Relaxed point defects in PbBiFSe2 (P4/nmm)

Each is one defect in a periodic cell, named by the atoms that it adds and removes. Nearby atoms may have rearranged, and its site needn't be the most stable one. Unless it was free, the lattice is the bulk crystal's, which may come from another functional.

F in place of one Bi atom (Bi15F17Pb16Se32, charge +3, atomic moments summing to 0.6 μB), loosely relaxed in r2SCAN+rVV10:
80
Lattice="8.283 8.283 0 -8.283 8.283 0 0 0 14.4045" pbc="T T T"
F -1.034 5.177 0.01
F 3.117 5.152 0.005
F 1.033 7.292 0.041
F -1.025 9.36 0.035
F 3.073 9.365 0.031
F 1.01 11.442 0.02
Pb 1.074 1.082 1.416
Pb 5.197 5.226 1.434
Pb 1.038 5.241 1.534
Pb -3.089 9.353 1.525
Pb 1.033 9.372 1.54
Pb 5.147 9.401 1.454
Pb 1.065 13.491 1.489
Pb -3.116 5.235 1.562
Se 7.279 7.337 2.487
Se -1.014 3.152 2.644
Se 3.134 3.163 2.692
Se -5.154 7.302 2.691
Se -1.024 7.282 2.674
Se 3.155 7.288 2.704
Se 3.126 11.44 2.667
Se -1.026 11.479 2.722
Bi 7.458 7.471 5.05
Bi -0.995 3.161 5.246
Bi -5.068 7.285 5.332
Bi -1.008 7.278 5.312
Bi 3.157 7.314 5.337
Bi -5.188 11.372 5.286
Bi 3.191 11.434 5.305
Bi -0.884 11.386 5.355
Se -2.974 5.169 5.734
Se 1.173 5.205 5.748
Se 1.184 9.301 5.719
Se 5.369 9.338 5.708
Se -2.967 9.368 5.719
Se 1.203 13.48 5.664
Se -7.051 9.387 5.775
Se -2.674 13.662 6.012
Se -1.631 14.713 7.967
Se -1.011 7.232 8.649
Se -0.852 2.729 8.707
Se -5.084 7.104 8.72
Se -0.964 11.244 8.718
Se 3.173 11.297 8.714
Se 3.094 7.025 8.767
Se -5.594 10.961 8.82
Bi 1.062 13.276 9.006
Bi -3.199 5.173 9.094
Bi 0.949 5.273 9.147
Bi -3.136 9.145 9.119
Bi 1.032 9.287 9.123
Bi 5.324 9.032 9.314
Bi -3.419 13.12 9.321
Se 0.871 1.473 9.652
F 7.137 7.888 10.002
Se 1.009 13.496 11.632
Se -3.126 5.227 11.742
Se -3.106 9.339 11.729
Se 1.022 5.225 11.75
Se 5.193 5.249 11.838
Se 1.024 9.349 11.759
Se 5.066 9.426 11.861
Pb -5.1 7.212 12.942
Pb -1.038 7.315 12.947
Pb 3.034 7.343 12.944
Pb 7.212 7.303 12.918
Pb -0.981 11.414 12.917
Pb 3.055 11.472 12.885
Pb -1.107 3.243 12.989
Pb 3.15 3.189 13.006
F -0.966 1.118 14.335
F 1.059 3.122 14.344
F -7.229 7.373 14.296
F -1.025 13.553 14.348
F -3.085 3.194 14.384
F -5.172 5.274 14.393
F -3.155 7.281 14.398
F 5.222 7.277 14.366
F -5.17 9.378 14.367
F -3.156 11.435 14.388

F in place of one Pb atom (Bi16F17Pb15Se32, charge -1), loosely relaxed in r2SCAN+rVV10:
80
Lattice="8.283 8.283 0 -8.283 8.283 0 0 0 14.4045" pbc="T T T"
F 3.123 5.193 0.01
F 5.18 7.186 0.002
F -3.086 11.403 0
F 3.102 13.435 -0.001
F -1.094 13.459 0.008
Pb 1 5.155 1.427
Pb -3.124 9.285 1.431
Pb 1.05 9.328 1.45
Pb 5.275 9.36 1.486
Pb -2.988 13.574 1.489
Pb 1.075 13.556 1.489
Pb -3.107 5.176 1.569
F -6.502 10.046 2.542
Se -1.078 3.114 2.631
Se -5.167 7.207 2.632
Se 7.296 7.299 2.606
Se -1.043 7.248 2.68
Se 3.073 7.223 2.657
Se -1.062 11.359 2.657
Se 3.074 11.369 2.661
Se 3.021 3.029 2.79
Bi -1.101 3.081 5.239
Bi -5.219 7.193 5.233
Bi 7.174 7.187 5.217
Bi -1.085 7.21 5.303
Bi 3.043 7.218 5.274
Bi -1.067 11.345 5.273
Bi 3.055 11.361 5.287
Bi 2.995 3.026 5.63
Se -3.154 13.401 5.596
Se -3.128 5.15 5.725
Se 1.012 5.139 5.707
Se -3.13 9.286 5.693
Se 1.018 9.286 5.683
Se 5.157 9.277 5.655
Se 1.017 13.438 5.656
Se -7.254 9.284 5.766
Se -1.031 3.083 8.693
Se -5.171 7.232 8.691
Se -1.037 7.228 8.673
Se 3.11 7.227 8.658
Se -5.18 11.36 8.712
Se -1.035 11.369 8.656
Se 3.113 11.371 8.658
Se -1.034 15.51 8.651
Bi 0.995 1.009 9.107
Bi -3.134 5.148 9.113
Bi 1 5.172 9.077
Bi 5.177 5.176 9.096
Bi -3.104 9.291 9.08
Bi 1.026 9.313 9.085
Bi 5.15 9.31 9.067
Bi 1.024 13.433 9.064
Se -3.116 5.171 11.727
Se 1.04 5.193 11.688
Se -7.238 9.318 11.737
Se -3.079 9.314 11.69
Se 1.034 9.307 11.708
Se 5.156 9.308 11.675
Se 1.035 13.433 11.681
Se -3.094 13.463 11.707
Pb -1.057 7.222 12.875
Pb 3.109 7.235 12.904
Pb 7.298 7.298 12.93
Pb -1.044 11.387 12.903
Pb 3.111 11.392 12.921
Pb -1.003 3.07 12.969
Pb -5.211 7.282 12.979
Pb -5.191 11.372 13.001
F 1.045 3.305 14.298
F -4.976 9.336 14.307
F 7.044 9.31 14.289
F 1.023 15.328 14.288
F -1.038 5.199 14.394
F -3.083 7.243 14.39
F 1.021 7.234 14.373
F -1.048 9.304 14.382
F 3.095 9.304 14.385
F 1.025 11.374 14.376
F 5.154 11.378 14.395

F in place of one Pb atom (Bi16F17Pb15Se32, charge -3), loosely relaxed in r2SCAN+rVV10:
80
Lattice="8.283 8.283 0 -8.283 8.283 0 0 0 14.4045" pbc="T T T"
F -5.129 5.144 0.035
F -1.038 5.19 0.025
F -3.084 7.207 0.028
F -1.015 9.302 0.001
F -3.082 11.386 0.002
F 5.161 11.38 0.017
F -1.03 13.427 0.005
Pb 1.083 5.069 1.488
Pb -3.226 9.293 1.541
Pb 1.04 9.307 1.47
Pb 5.266 9.259 1.484
Pb 1.051 13.578 1.544
Pb -3.075 13.44 1.593
Pb -3.106 5.162 1.68
F 0.622 1.512 2.019
Se -0.795 2.863 2.53
Se -5.122 7.185 2.667
Se -1.025 7.224 2.692
Se 3.107 7.228 2.666
Se -5.111 11.42 2.659
Se -1.021 11.362 2.678
Se 3.117 11.377 2.692
Se -1.051 15.484 2.665
Bi -1.113 3.191 5.069
Bi 3.092 3.1 5.257
Bi 3.124 7.246 5.288
Bi -5.21 7.306 5.311
Bi -1.028 7.255 5.317
Bi -1.021 11.401 5.3
Bi 3.136 11.41 5.323
Bi -1.001 15.552 5.269
Se 0.985 5.179 5.635
Se 5.204 9.316 5.636
Se 5.145 5.16 5.7
Se -3.152 9.343 5.675
Se 1.01 9.319 5.696
Se 1.038 13.449 5.683
Se -3.202 5.248 5.767
Se -7.262 9.275 5.804
Se -1.045 3.12 8.652
Se -1.033 7.249 8.682
Se 3.117 7.241 8.674
Se -5.18 7.266 8.7
Se -5.178 11.382 8.701
Se -1.022 11.387 8.697
Se 3.12 11.379 8.684
Se -1.021 15.514 8.707
Bi 1.013 5.163 9.045
Bi 5.176 9.317 9.049
Bi 1.02 1.025 9.064
Bi -3.109 5.161 9.099
Bi 5.158 5.169 9.089
Bi -3.124 9.308 9.076
Bi 1.027 9.306 9.088
Bi 1.03 13.45 9.073
Se -3.105 5.175 11.732
Se 1.034 5.195 11.66
Se -7.245 9.312 11.735
Se -3.073 9.304 11.691
Se 1.045 9.306 11.709
Se 5.161 9.311 11.663
Se -3.096 13.44 11.71
Se 1.05 13.423 11.689
Pb 3.122 7.219 12.911
Pb -1.02 3.077 12.993
Pb -1.057 7.204 12.964
Pb -5.198 7.263 13.016
Pb -5.196 11.342 12.974
Pb -1.039 11.385 12.96
Pb 3.141 11.403 12.96
Pb -0.992 15.547 12.967
F 1.054 3.35 14.243
F -4.969 9.318 14.309
F 7.014 9.289 14.26
F 1.029 15.324 14.312
F 3.127 5.194 14.401
F 1.049 7.235 14.381
F 5.158 7.226 14.387
F 3.115 9.293 14.393
F 1.046 11.359 14.392

Se in place of one F atom (Bi16F15Pb16Se33, charge -1), relaxed in r2SCAN+rVV10:
80
Lattice="8.283 8.283 0 -8.283 8.283 0 0 0 14.4045" pbc="T T T"
F -1.036 5.17 0.001
Se -5.181 9.312 0.012
F 3.107 9.315 0
F -2.984 11.507 0.005
F -1.038 13.46 0.005
F -1 1.033 0.057
F -1.062 9.313 0.057
Pb 1.054 5.143 1.443
Pb -3.125 5.214 1.442
Pb -3.123 13.42 1.445
Pb 1.056 13.495 1.443
Pb 1.038 9.317 1.501
Pb 5.178 9.316 1.497
Pb 0.965 1.031 1.796
Pb -3.027 9.325 1.767
Se -1.096 3.172 2.693
Se -0.979 7.18 2.7
Se 3.105 7.265 2.68
Se 3.104 11.366 2.678
Se -0.971 11.457 2.704
Se -1.097 15.459 2.7
Se 3.102 3.118 2.767
Se -5.181 7.234 2.767
Bi -1.029 3.115 5.316
Bi -1.022 7.235 5.322
Bi 3.12 7.256 5.302
Bi -1.02 11.395 5.325
Bi 3.118 11.373 5.3
Bi -1.03 15.514 5.322
Bi 3.12 3.124 5.396
Bi -5.165 7.222 5.395
Se 1.033 1.031 5.625
Se -3.11 9.315 5.642
Se -3.115 5.164 5.734
Se 1.031 5.178 5.73
Se 5.169 5.18 5.741
Se 1.025 9.312 5.703
Se 5.175 9.315 5.699
Se 1.033 13.451 5.738
Se -1.027 3.101 8.653
Se -1.026 7.247 8.661
Se 3.118 7.241 8.699
Se -1.024 11.381 8.668
Se 3.116 11.382 8.696
Se -1.026 15.522 8.658
Se -5.171 7.242 8.766
Se -5.17 11.385 8.766
Bi 1.002 1.03 9.007
Bi -3.103 9.313 9.013
Bi -3.106 5.16 9.074
Bi 1.012 5.181 9.069
Bi 5.178 5.179 9.085
Bi 1.027 9.312 9.098
Bi 5.16 9.312 9.093
Bi 1.013 13.443 9.083
Se -7.251 9.313 11.633
Se -3.096 9.315 11.64
Se -3.035 5.107 11.693
Se 0.967 5.242 11.687
Se 1.053 9.314 11.72
Se 5.162 9.314 11.716
Se 0.967 13.39 11.701
Se -3.036 13.518 11.704
Pb -5.18 7.168 12.646
Pb 3.085 3.178 12.654
Pb 3.104 7.246 12.893
Pb -1.078 7.264 12.95
Pb 3.102 11.384 12.893
Pb -0.998 3.086 12.954
Pb -1.081 11.368 12.955
Pb -0.997 15.548 12.957
F 0.938 3.255 14.366
F -5.171 5.188 14.355
F 3.114 5.161 14.357
F -2.994 7.111 14.385
F 1.039 7.248 14.395
F 5.173 7.254 14.397
F 1.04 11.38 14.397
F 5.175 11.379 14.394
F 0.924 15.385 14.38

Se in place of one Bi atom (Bi15F16Pb16Se33, charge +1), loosely relaxed in r2SCAN+rVV10:
80
Lattice="8.283 8.283 0 -8.283 8.283 0 0 0 14.4045" pbc="T T T"
F -1.044 13.479 -0.001
Pb -3.106 5.191 1.536
Pb 1.039 5.172 1.488
Pb -7.235 9.314 1.452
Pb -3.117 9.317 1.499
Pb 1.035 9.318 1.492
Pb 5.18 9.317 1.485
Pb -3.109 13.447 1.539
Pb 1.042 13.464 1.489
Se -1.017 3.1 2.672
Se 3.103 3.101 2.686
Se -1.024 7.244 2.665
Se 3.112 7.244 2.658
Se -5.178 7.251 2.687
Se -1.023 11.39 2.665
Se 3.112 11.391 2.661
Se -1.018 15.537 2.674
Bi -0.964 3.086 5.29
Bi -0.994 7.25 5.291
Bi 3.159 7.245 5.288
Bi -5.128 7.26 5.312
Bi -5.126 11.38 5.323
Bi -0.994 11.389 5.301
Bi 3.157 11.39 5.286
Bi -0.964 15.551 5.289
Se -3.104 5.172 5.708
Se 1.032 5.169 5.716
Se 5.183 5.183 5.703
Se -3.103 9.315 5.715
Se 1.034 9.319 5.702
Se 5.176 9.321 5.717
Se 1.04 13.47 5.714
Se -7.243 9.317 5.799
Se -5.08 7.196 8.721
Se -0.981 7.246 8.691
Se 3.139 7.229 8.684
Se -5.083 11.443 8.712
Se -0.976 11.4 8.693
Se 3.143 11.419 8.681
Se -0.901 2.95 8.777
Se 7.381 7.409 8.786
Bi 5.068 5.13 9.069
Bi -3.214 5.222 9.067
Bi 1.009 5.174 9.108
Bi -3.197 9.333 9.088
Bi 0.935 9.326 9.061
Bi 4.99 9.321 9.101
Bi 1 13.46 9.099
Se 0.622 1.035 9.31
Se 0.973 1.027 11.545
Se -3.116 5.187 11.71
Se 1.032 5.185 11.73
Se 5.169 5.172 11.714
Se -3.101 9.316 11.72
Se 1.026 9.32 11.701
Se 5.149 9.32 11.714
Se 1.036 13.455 11.735
Pb -1.083 3.162 12.946
Pb -5.108 7.192 12.925
Pb -1.017 7.271 12.901
Pb 3.096 7.261 12.906
Pb -5.113 11.444 12.927
Pb -1.02 11.367 12.902
Pb 3.097 11.375 12.906
Pb -1.085 15.472 12.948
F 1.025 3.081 14.341
F -7.26 7.276 14.344
F -1.025 1.038 14.361
F -3.094 3.116 14.393
F 3.119 5.146 14.396
F -5.161 5.208 14.393
F -1.043 5.157 14.402
F -3.132 7.239 14.389
F 1.037 7.247 14.388
F 5.189 7.238 14.395
F -5.199 9.323 14.361
F -1.035 9.32 14.399
F 3.109 9.317 14.397
F -3.133 11.398 14.391
F 1.036 11.39 14.388

Se in place of one Pb atom (Bi16F16Pb15Se33, charge +2), relaxed in r2SCAN+rVV10:
80
Lattice="8.283 8.283 0 -8.283 8.283 0 0 0 14.4045" pbc="T T T"
F -3.086 3.162 0.022
F -1.078 5.16 0.033
F -3.114 7.191 0.044
F 5.198 7.185 0.023
F -3.112 11.44 0.046
F -1.075 13.467 0.034
F 3.175 5.142 0.056
F -5.109 5.198 0.05
Pb -3.076 5.152 1.395
Pb 1.033 5.154 1.436
Pb -3.098 9.314 1.424
Pb 1.044 9.314 1.443
Pb 5.213 9.317 1.444
Pb -3.071 13.483 1.401
Pb 1.035 13.478 1.436
Se 3.104 7.247 2.643
Se 3.104 11.383 2.644
Se -0.865 2.932 2.714
Se -1.034 7.247 2.66
Se -1.034 11.38 2.659
Se -0.858 15.705 2.706
Se -5.393 7.473 2.776
Se -5.391 11.156 2.777
Se -7.121 9.327 2.924
Bi -0.971 7.261 5.274
Bi 3.104 7.275 5.255
Bi -0.972 11.367 5.272
Bi 3.105 11.352 5.254
Bi -1.071 3.164 5.375
Bi -1.071 15.461 5.362
Bi -5.105 7.207 5.517
Bi -5.103 11.42 5.523
Se -3.154 5.173 5.601
Se 5.125 5.174 5.6
Se 0.977 1.031 5.737
Se 0.982 5.16 5.661
Se -3.166 9.315 5.696
Se 0.995 9.316 5.701
Se 5.127 9.311 5.664
Se 0.981 13.464 5.66
Se -1.05 3.087 8.587
Se 3.066 3.092 8.592
Se -1.069 7.24 8.642
Se 3.08 7.24 8.633
Se -5.219 7.253 8.593
Se 7.232 7.257 8.584
Se -1.068 11.386 8.641
Se 3.077 11.386 8.633
Bi 1.017 5.217 9.049
Bi 5.122 9.312 9.04
Bi 1.017 13.413 9.047
Bi 0.996 1.029 9.124
Bi -3.11 5.16 9.107
Bi 5.177 5.184 9.107
Bi -3.057 9.313 9.067
Bi 1.035 9.311 9.068
Se -3.098 5.172 11.707
Se 1.05 5.183 11.666
Se -7.23 9.314 11.734
Se -3.082 9.317 11.682
Se 1.046 9.313 11.706
Se 5.173 9.314 11.661
Se 1.046 13.45 11.665
Se -3.097 13.456 11.706
Pb -1.016 7.246 12.847
Pb -1.016 11.389 12.849
Pb 3.114 7.256 12.858
Pb 3.111 11.379 12.858
Pb -0.98 3.056 12.96
Pb -5.203 7.28 12.986
Pb -5.202 11.356 12.988
Pb -0.982 15.577 12.961
F 1.04 3.276 14.318
F -4.995 9.315 14.33
F 7.083 9.317 14.314
F 1.042 15.358 14.318
F 1.038 7.2 14.352
F -1.062 9.314 14.364
F 3.148 9.314 14.357
F 1.038 11.429 14.351

Se in place of one Pb atom (Bi16F16Pb15Se33, charge +1, atomic moments summing to 0.7 μB), loosely relaxed in r2SCAN+rVV10:
80
Lattice="8.283 8.283 0 -8.283 8.283 0 0 0 14.4045" pbc="T T T"
F -3.092 3.16 0.024
F -5.112 5.188 0.048
F -1.078 5.167 0.033
F -3.105 7.19 0.039
F 5.192 7.186 0.026
F -3.102 11.442 0.039
F -1.075 13.461 0.035
F 3.173 5.155 0.052
Pb -3.078 5.155 1.409
Pb 1.036 5.154 1.437
Pb -3.096 9.316 1.427
Pb -3.072 13.48 1.415
Pb 1.039 13.478 1.44
Pb 1.046 9.314 1.451
Pb 5.217 9.316 1.452
Se -7.127 9.327 2.593
Se -0.867 2.942 2.684
Se -1.033 7.249 2.665
Se 3.107 7.243 2.654
Se -5.375 7.466 2.728
Se -5.379 11.174 2.724
Se -1.032 11.379 2.665
Se 3.108 11.381 2.654
Se -0.859 15.698 2.682
Bi -0.991 7.255 5.282
Bi 3.118 7.264 5.269
Bi -0.991 11.372 5.281
Bi 3.119 11.363 5.268
Bi -1.026 15.514 5.348
Bi -1.029 3.113 5.352
Bi -5.153 7.255 5.461
Bi -5.153 11.376 5.461
Se -3.167 5.185 5.596
Se 5.117 5.16 5.595
Se 0.979 5.16 5.674
Se -3.169 9.316 5.701
Se 0.988 9.314 5.697
Se 5.128 9.31 5.671
Se 0.98 13.462 5.673
Se 0.968 1.033 5.847
Se -1.053 3.098 8.637
Se 3.077 3.097 8.641
Se -5.205 7.246 8.638
Se 3.083 7.239 8.644
Se 7.23 7.244 8.638
Se 3.084 11.387 8.645
Se -1.06 7.241 8.653
Se -1.061 11.386 8.655
Bi 1.007 1.027 9.128
Bi -3.111 5.167 9.106
Bi 1.02 5.201 9.065
Bi 5.173 5.18 9.106
Bi -3.078 9.311 9.072
Bi 1.031 9.31 9.065
Bi 5.14 9.31 9.053
Bi 1.02 13.431 9.064
Se -3.101 5.174 11.711
Se 1.048 5.19 11.684
Se -3.079 9.314 11.693
Se 1.047 9.313 11.705
Se 5.164 9.315 11.677
Se 1.049 13.44 11.684
Se -3.101 13.454 11.71
Se -7.233 9.314 11.759
Pb -1.022 7.246 12.851
Pb 3.115 7.252 12.865
Pb -1.021 11.39 12.852
Pb 3.112 11.381 12.865
Pb -0.985 3.057 12.955
Pb -5.203 7.279 12.978
Pb -5.203 11.356 12.98
Pb -0.987 15.573 12.953
F 1.038 3.288 14.315
F -4.974 9.316 14.319
F 7.071 9.314 14.313
F 1.038 15.343 14.314
F 1.036 7.213 14.358
F -1.05 9.315 14.367
F 3.137 9.314 14.367
F 1.036 11.417 14.359

Bi in place of one F atom (Bi17F15Pb16Se32, charge +2), loosely relaxed in r2SCAN+rVV10:
80
Lattice="8.283 8.283 0 -8.283 8.283 0 0 0 14.4045" pbc="T T T"
Bi -6.247 9.321 0.511
Pb -3.131 5.226 1.365
Pb 1.059 5.172 1.423
Pb 5.162 9.316 1.438
Pb -3.13 13.405 1.367
Pb 1.059 13.463 1.424
Pb -2.849 9.314 1.497
Pb 1.117 9.316 1.481
Se -1.019 7.25 2.642
Se 3.081 7.212 2.643
Se -5.211 7.351 2.626
Se -5.207 11.283 2.624
Se -1.02 11.385 2.642
Se 3.08 11.423 2.639
Se -1.216 3.287 2.772
Se 7.067 7.07 2.772
Pb 0.475 1.038 3.042
Bi 2.989 3.059 5.345
Bi 3.01 7.249 5.268
Bi -5.292 7.297 5.348
Bi -1.091 7.273 5.28
Bi -1.091 11.369 5.28
Bi 3.01 11.392 5.265
Bi -1.227 3.21 5.463
Bi 7.052 7.145 5.463
Se -3.144 5.226 5.721
Se 1.036 5.156 5.655
Se -3.105 9.321 5.657
Se 1.032 9.321 5.664
Se 5.163 9.32 5.694
Se -3.149 13.41 5.718
Se 1.035 13.484 5.655
Se -7.209 9.32 6.128
Se -1.02 7.242 8.636
Se 3.118 7.247 8.644
Se -1.02 11.396 8.633
Se 3.118 11.388 8.643
Se -1.026 3.1 8.716
Se -5.165 7.253 8.694
Se -5.165 11.384 8.695
Se -1.025 15.537 8.715
Bi -3.033 5.163 9.015
Bi 1.1 5.198 9.033
Bi -3.012 9.319 9.031
Bi 1.104 9.318 9.039
Bi 1.101 13.438 9.033
Bi -3.032 13.473 9.017
Bi 5.22 9.318 9.065
Bi -7.146 9.318 9.186
Se -3.015 5.133 11.658
Se 1.088 5.176 11.663
Se -3.047 9.321 11.662
Se 1.081 9.321 11.671
Se 5.222 9.316 11.696
Se -3.014 13.507 11.66
Se 1.089 13.464 11.663
Se -7.193 9.321 11.86
Pb 3.289 3.299 12.611
Pb -4.995 7.057 12.615
Pb 3.124 7.272 12.84
Pb 3.123 11.363 12.838
Pb -1.018 3.05 12.936
Pb -0.965 7.24 12.86
Pb 7.269 7.303 12.94
Pb -0.964 11.395 12.862
F 1.121 3.161 14.323
F -5.147 5.196 14.306
F 3.137 5.155 14.306
F -7.159 7.193 14.322
F -3.059 7.244 14.304
F -3.06 11.39 14.304
F -3.113 3.128 14.386
F -1.022 5.178 14.387
F 1.068 7.226 14.353
F 5.172 7.224 14.386
F -0.97 9.317 14.354
F 3.131 9.317 14.37
F 7.123 9.319 14.379
F 1.069 11.41 14.353
F -1.022 13.457 14.389

Bi in place of one F atom (Bi17F15Pb16Se32, charge +4), relaxed in r2SCAN+rVV10:
80
Lattice="8.283 8.283 0 -8.283 8.283 0 0 0 14.4045" pbc="T T T"
F 1.193 2.565 0.008
F -1.026 5.174 0.04
F 1.035 7.267 0.045
F 5.13 7.278 0.039
F -7.089 7.8 0.007
F 1.034 11.365 0.048
F 5.131 11.357 0.038
F -1.027 13.458 0.041
F -1.03 9.316 0.084
F 3.09 9.318 0.054
F 7.165 9.32 0.193
Pb -3.159 5.244 1.435
Pb -3.162 13.387 1.423
Pb 1.067 5.247 1.511
Pb 1.068 13.382 1.518
Pb 1.064 9.32 1.616
Pb 5.11 9.316 1.63
Pb -2.903 9.314 1.692
Pb 0.746 1.033 2.047
Se -1.13 3.213 2.725
Se -1.031 7.211 2.717
Se 3.062 7.183 2.706
Se -5.188 7.278 2.67
Se -5.188 11.355 2.67
Se -1.032 11.425 2.719
Se 3.074 11.445 2.709
Se -1.124 15.424 2.721
Bi -5.165 7.239 5.279
Bi 3.071 7.253 5.348
Bi -5.165 11.395 5.277
Bi -1.098 3.13 5.361
Bi 7.187 7.221 5.359
Bi -1.02 7.265 5.372
Bi -1.019 11.373 5.375
Bi 3.072 11.381 5.352
Se 1.022 1.033 5.665
Se 1.035 5.177 5.747
Se 1.036 9.318 5.74
Se 5.177 9.316 5.716
Se -3.119 5.192 5.762
Se 5.162 5.161 5.763
Se -3.121 9.318 5.765
Se 1.038 13.46 5.752
Bi 1.005 1.04 8.721
Se -0.952 3.086 8.671
Se -0.98 7.261 8.698
Se 3.17 7.256 8.701
Se -0.978 11.383 8.701
Se 3.166 11.385 8.701
Se -0.95 15.559 8.676
Bi -3.154 5.141 8.882
Bi 5.133 5.217 8.873
Se -5.103 7.22 8.9
Se -5.099 11.425 8.911
Bi 0.959 5.218 9.004
Bi 0.962 13.425 9.021
Bi -3.165 9.32 9.09
Bi 0.979 9.319 9.095
Bi 5.128 9.322 9.111
Se 0.858 1.036 11.541
Se -2.938 4.988 11.605
Se 5.348 5.363 11.6
Se 0.958 5.259 11.684
Se 0.982 9.316 11.738
Se 0.96 13.385 11.7
Se -3.115 9.317 11.758
Se 5.246 9.319 11.758
Pb 3.258 3.811 12.299
Pb -5.016 6.549 12.331
Pb 3.098 7.399 12.931
Pb 3.098 11.237 12.927
Pb -1.068 7.279 13.036
Pb -1.069 11.353 13.034
Pb -1.03 3.034 13.135
Pb 7.259 7.32 13.141
Bi -5.576 9.335 13.463
F -5.192 5.192 14.285
F 3.093 5.157 14.275
F -3.143 7.301 14.395
F -3.144 11.327 14.391

Bi in place of one F atom (Bi17F15Pb16Se32, charge +3, atomic moments summing to 0.7 μB), loosely relaxed in r2SCAN+rVV10:
80
Lattice="8.283 8.283 0 -8.283 8.283 0 0 0 14.4045" pbc="T T T"
F 7.222 9.318 0.075
Bi -6.138 9.319 0.6
Pb -3.14 5.236 1.337
Pb -3.139 13.397 1.34
Pb 1.066 5.189 1.413
Pb 5.12 9.316 1.428
Pb 1.066 13.447 1.415
Pb -2.763 9.316 1.543
Pb 1.129 9.317 1.488
Se -1.02 7.238 2.65
Se 3.082 7.206 2.646
Se -5.188 7.327 2.609
Se -5.182 11.31 2.608
Se -1.017 11.395 2.649
Se 3.08 11.432 2.644
Se -1.226 3.292 2.833
Se 7.055 7.066 2.837
Pb 0.327 1.036 2.924
Bi 2.997 3.071 5.319
Bi -5.285 7.282 5.321
Bi -1.088 7.278 5.299
Bi 3.002 7.252 5.276
Bi -1.089 11.36 5.298
Bi 3.002 11.389 5.274
Bi -1.245 3.219 5.545
Bi 7.036 7.136 5.549
Se -3.1 9.318 5.646
Se -3.149 5.244 5.745
Se 1.041 5.156 5.654
Se 1.038 9.321 5.673
Se 5.167 9.32 5.732
Se -3.154 13.393 5.724
Se 1.039 13.481 5.655
Se 1.031 1.035 5.857
Se -1.02 7.244 8.63
Se 3.122 7.245 8.644
Se -1.018 11.395 8.627
Se 3.121 11.39 8.645
Se -1.03 3.105 8.709
Se -5.176 7.263 8.652
Se -5.175 11.375 8.651
Se -1.03 15.533 8.71
Bi -3.044 5.172 9.013
Bi 1.101 5.198 9.027
Bi -3.012 9.318 9.039
Bi 1.099 9.317 9.035
Bi 1.101 13.438 9.027
Bi -3.044 13.464 9.013
Bi 5.209 9.319 9.085
Bi -7.162 9.319 9.177
Se -3.003 5.12 11.66
Se 1.079 5.168 11.665
Se -3.05 9.323 11.668
Se 1.071 9.32 11.669
Se 5.236 9.317 11.717
Se -3.009 13.517 11.661
Se 1.079 13.478 11.665
Se -7.159 9.316 11.801
Pb 3.287 3.346 12.57
Pb -4.995 7.007 12.568
Pb 3.113 7.286 12.824
Pb 3.109 11.349 12.822
Pb -0.974 7.246 12.859
Pb -0.972 11.391 12.859
Pb -1.007 3.038 12.973
Pb 7.277 7.313 12.976
F -5.159 5.201 14.298
F 3.126 5.15 14.301
F -3.085 7.248 14.307
F -3.083 11.39 14.305
F -3.108 3.108 14.381
F 1.142 3.069 14.367
F -1.016 5.161 14.388
F 1.069 7.227 14.354
F 5.176 7.246 14.383
F -7.141 7.286 14.368
F -0.967 9.318 14.359
F 3.124 9.318 14.365
F 1.07 11.409 14.352
F -1.016 13.475 14.388

Bi in place of one Se atom (Bi17F16Pb16Se31, charge -1), loosely relaxed in r2SCAN+rVV10:
80
Lattice="8.283 8.283 0 -8.283 8.283 0 0 0 14.4045" pbc="T T T"
Pb 1.039 1.041 1.451
Pb -3.102 5.176 1.472
Pb 1.038 5.186 1.478
Pb -3.095 9.32 1.476
Pb 1.041 9.321 1.488
Pb 5.175 9.321 1.475
Pb -3.1 13.464 1.472
Pb 1.038 13.454 1.478
Se -1.033 3.11 2.617
Se 3.099 3.103 2.615
Se -5.184 7.254 2.616
Se 7.252 7.252 2.621
Se -1.042 7.247 2.683
Se 3.117 7.246 2.681
Se -1.044 11.393 2.684
Se 3.115 11.394 2.683
Bi -1.019 3.144 5.261
Bi 3.109 3.122 5.257
Bi -5.175 7.237 5.256
Bi -1.041 7.254 5.325
Bi 3.145 7.253 5.32
Bi -1.038 11.388 5.324
Bi 3.147 11.396 5.321
Bi -1.008 15.507 5.263
Se -3.134 5.187 5.739
Se 1.02 5.228 5.715
Se 5.162 5.186 5.735
Se -3.128 9.322 5.715
Se 1.017 9.324 5.707
Se 5.161 9.32 5.718
Se 1.018 13.419 5.718
Bi -7.261 9.301 6.041
Se -1.026 7.257 8.711
Se 3.12 7.257 8.711
Se -1.025 11.388 8.71
Se 3.118 11.384 8.708
Se -1.027 3.124 8.786
Se 3.112 3.115 8.781
Se -5.172 7.242 8.78
Se -1.028 15.52 8.787
Bi -3.115 5.177 9.077
Bi 1.023 5.175 9.074
Bi 5.171 5.177 9.082
Bi -3.126 9.321 9.069
Bi 1.022 9.322 9.074
Bi 5.18 9.322 9.073
Bi 1.023 13.464 9.077
Bi 1.027 1.035 9.174
Se -3.105 5.18 11.717
Se 1.04 5.183 11.709
Se -3.104 9.32 11.71
Se 1.04 9.319 11.704
Se 5.18 9.319 11.708
Se -3.104 13.46 11.716
Se 1.041 13.457 11.708
Se -7.243 9.318 11.871
Pb -1.036 3.107 12.888
Pb 3.106 3.108 12.896
Pb -5.179 7.249 12.895
Pb -1.038 7.248 12.889
Pb 3.107 7.248 12.89
Pb 7.249 7.248 12.889
Pb -1.037 11.391 12.889
Pb 3.106 11.391 12.89
F 1.033 3.15 14.384
F -1.029 5.196 14.387
F 3.104 5.195 14.387
F -3.091 7.253 14.378
F 1.036 7.259 14.384
F 5.166 7.251 14.378
F -5.139 9.321 14.396
F -1.023 9.319 14.394
F 3.101 9.32 14.394
F 7.209 9.32 14.389
F -3.091 11.388 14.376
F 1.037 11.382 14.384
F 5.165 11.39 14.377
F -1.028 13.444 14.388
F 3.105 13.444 14.387
F 1.034 15.488 14.383
